Relaxed surfaces of HfGa2Ta3 (P4/mmm)

Miller indices refer to the conventional cell with roughly a = 3.3 Å, c = 9.8 Å. A slab's termination, or an adsorbate's site, needn't be the most stable one. Unless it was free, the lattice is the bulk crystal's, which may come from another functional.

A (001) slab (2 Ga, 1 Hf and 3 Ta atoms), relaxed in r2SCAN with the first 3 atoms held:
6
Lattice="3.4109 0 0 0 3.4109 0 0 0 22.3821" pbc="T T F"
Ga 1.705 1.705 6.293
Ta 0 0 7.55
Ta 1.705 1.705 9.124
Ta 0 0 10.668
Ga 1.705 1.705 12.051
Hf 0 0 13.575

A (001) slab with H added as an adsorbate (8 Ga, 1 H, 4 Hf and 12 Ta atoms), relaxed in r2SCAN with the first 12 atoms held:
25
Lattice="6.8219 0 0 0 6.8219 0 0 0 22.3821" pbc="T T F"
Ga 1.705 1.705 6.293
Ga 5.116 1.705 6.293
Ga 1.705 5.116 6.293
Ga 5.116 5.116 6.293
Ta 0 0 7.55
Ta 3.411 0 7.55
Ta 0 3.411 7.55
Ta 3.411 3.411 7.55
Ta 1.705 1.705 9.124
Ta 5.116 1.705 9.124
Ta 1.705 5.116 9.124
Ta 5.116 5.116 9.124
Ta 0 0.024 10.645
Ta 0 3.387 10.644
Ta 3.411 3.468 10.683
Ta 3.411 6.765 10.684
Ga 1.727 1.705 12.044
Ga 5.095 1.706 12.043
Ga 1.608 5.117 12.071
Ga 5.214 5.116 12.069
Hf 3.411 3.498 13.526
Hf 3.414 6.748 13.528
Hf 0 0.113 13.654
Hf 6.821 3.285 13.653
H 6.819 1.699 14.841
